Relaxed structures: Fddd TiSi2(111) on Pnma LaRhO3(001)

2 cells of TiSi2(111) on 1 of LaRhO3(001), with [01-1] along [100]; the film is strained by +3.9% and −3.5% in the plane and +0.5% along its normal. The learned potential PET-MAD placed the film on the substrate, for up to three pairs of terminations. DFT then relaxed up to 6 Å on each side of the interface, with the rest of the substrate held and the rest of the film rigid, and the same atoms of each slab alone.

The interface (16 La, 48 O, 16 Rh, 32 Si and 16 Ti atoms), relaxed in r2SCAN+rVV10:
128
Lattice="5.7208 0 0 0 7.8813 0 0 0 50.4" pbc="T T F"
O 0.982 4.111 7.01
O 0.984 7.739 7.008
O 2.727 1.978 7.525
La 0.284 1.984 7.826
La 5.539 5.925 7.81
Rh 2.677 0.033 8.025
Rh 2.677 3.927 8.028
O 3.069 5.92 8.226
O 4.553 0.377 8.978
O 4.543 3.576 8.982
O 1.75 0.349 9.741
O 1.717 3.548 9.716
O 0.168 5.913 10.104
La 3.262 1.971 10.578
Rh 5.713 0.002 10.655
Rh 5.709 3.942 10.656
La 2.562 5.909 10.702
O 5.594 1.973 11.22
O 3.999 4.339 11.749
O 4.007 7.477 11.753
O 1.146 4.331 12.348
O 1.146 7.491 12.348
O 2.73 1.97 12.889
La 5.374 5.911 13.343
Rh 2.86 0 13.426
Rh 2.86 3.941 13.426
La 0.347 1.97 13.509
O 2.991 5.911 13.963
O 4.575 0.39 14.503
O 4.575 3.55 14.503
O 1.715 0.39 15.105
O 1.715 3.55 15.105
O 0.131 5.911 15.646
La 3.208 1.97 16.1
Rh 0 0 16.183
Rh 0 3.941 16.183
La 2.513 5.911 16.265
O 5.59 1.97 16.72
O 4.006 4.331 17.26
O 4.006 7.491 17.26
O 1.146 4.331 17.862
O 1.146 7.491 17.862
O 2.73 1.97 18.403
Rh 2.86 0 18.939
Rh 2.86 3.941 18.939
La 5.374 5.911 18.857
La 0.347 1.97 19.022
O 2.991 5.911 19.476
O 4.575 0.39 20.017
O 4.575 3.55 20.017
O 1.715 0.39 20.619
O 1.715 3.55 20.619
O 0.131 5.911 21.159
La 3.208 1.97 21.613
Rh 0 0 21.696
Rh 0 3.941 21.696
La 2.513 5.911 21.779
O 5.59 1.97 22.233
O 4.006 4.331 22.774
O 4.006 7.491 22.774
O 1.141 4.324 23.385
O 1.149 7.506 23.383
O 2.744 1.977 23.926
Rh 2.909 0.02 24.441
La 5.414 5.934 24.391
La 0.383 1.998 24.531
Rh 2.894 3.934 24.455
O 3.036 5.919 24.968
O 4.612 0.412 25.478
O 4.561 3.591 25.57
O 1.844 0.381 26.198
O 1.788 3.565 26.227
O 0.252 5.901 26.738
La 3.374 1.923 27.007
La 2.598 5.805 27.203
Rh 0.112 3.999 27.441
Rh 0.214 7.811 27.371
O 0.03 1.982 27.942
O 4.024 7.577 28.101
O 4.12 4.311 28.66
Si 0.905 2.684 29.242
Si 0.857 7.339 29.717
Si 4.22 7.39 29.744
Si 3.457 3.472 30.084
Ti 5.395 5.05 30.331
Ti 2.483 1.194 30.591
Ti 5.321 1.847 31.331
Ti 2.492 5.915 31.308
Si 1.508 3.545 31.701
Si 4.334 7.478 32.049
Si 1.482 0.27 32.631
Si 4.386 4.223 32.563
Si 0.524 5.858 32.921
Si 3.352 1.956 32.961
Si 0.462 2.672 33.831
Si 3.321 6.581 33.946
Ti 5.27 0.32 34.242
Ti 2.405 4.251 34.198
Ti 2.348 1.033 35.125
Ti 5.209 4.974 35.125
Si 4.288 2.618 35.466
Si 1.428 6.559 35.466
Si 1.418 3.372 36.376
Si 4.278 7.312 36.376
Si 0.381 1.079 36.695
Si 3.242 5.02 36.695
Si 3.232 1.835 37.601
Si 0.372 5.776 37.601
Ti 5.168 3.422 37.943
Ti 2.308 7.362 37.943
Ti 5.093 0.2 38.83
Ti 2.232 4.141 38.83
Si 1.357 1.78 39.164
Si 4.218 5.72 39.164
Si 4.122 2.537 40.104
Si 1.262 6.477 40.104
Si 3.126 0.208 40.436
Si 0.266 4.149 40.436
Si 0.212 0.982 41.124
Si 3.072 4.922 41.124
Ti 2.172 2.538 41.757
Ti 5.032 6.479 41.757
Ti 4.957 3.201 42.536
Ti 2.097 7.142 42.536
Si 3.896 0.904 42.921
Si 1.035 4.844 42.921
Si 0.497 1.029 43.446
Si 3.357 4.97 43.446

The strained slab of Fddd TiSi2(111) alone (32 Si and 16 Ti atoms), relaxed in r2SCAN+rVV10:
48
Lattice="5.7208 0 0 0 7.8813 0 0 0 26.88" pbc="T T F"
Si 1.286 3.43 6.45
Si 4.146 7.371 6.45
Si 3.597 3.58 7.063
Si 0.736 7.521 7.063
Ti 2.553 1.267 7.384
Ti 5.413 5.208 7.384
Ti 5.365 1.935 8.204
Ti 2.505 5.876 8.204
Si 1.538 3.553 8.787
Si 4.398 7.493 8.787
Si 1.54 0.323 9.513
Si 4.4 4.264 9.513
Si 3.392 1.982 9.851
Si 0.532 5.923 9.851
Si 0.481 2.688 10.788
Si 3.341 6.629 10.788
Ti 5.294 0.34 11.11
Ti 2.434 4.28 11.11
Ti 2.371 1.068 12.029
Ti 5.231 5.008 12.029
Si 4.311 2.653 12.37
Si 1.45 6.593 12.37
Si 1.44 3.406 13.28
Si 4.3 7.347 13.28
Si 0.403 1.114 13.599
Si 3.264 5.055 13.599
Si 3.255 1.87 14.505
Si 0.394 5.81 14.505
Ti 5.191 3.457 14.847
Ti 2.33 7.397 14.847
Ti 5.115 0.235 15.734
Ti 2.255 4.176 15.734
Si 1.379 1.814 16.068
Si 4.24 5.755 16.068
Si 4.144 2.571 17.008
Si 1.284 6.512 17.008
Si 3.148 0.243 17.34
Si 0.288 4.184 17.34
Si 0.234 1.016 18.028
Si 3.094 4.957 18.028
Ti 2.194 2.573 18.661
Ti 5.054 6.513 18.661
Ti 4.98 3.236 19.44
Ti 2.119 7.176 19.44
Si 3.918 0.938 19.825
Si 1.058 4.879 19.825
Si 0.519 1.064 20.35
Si 3.379 5.005 20.35
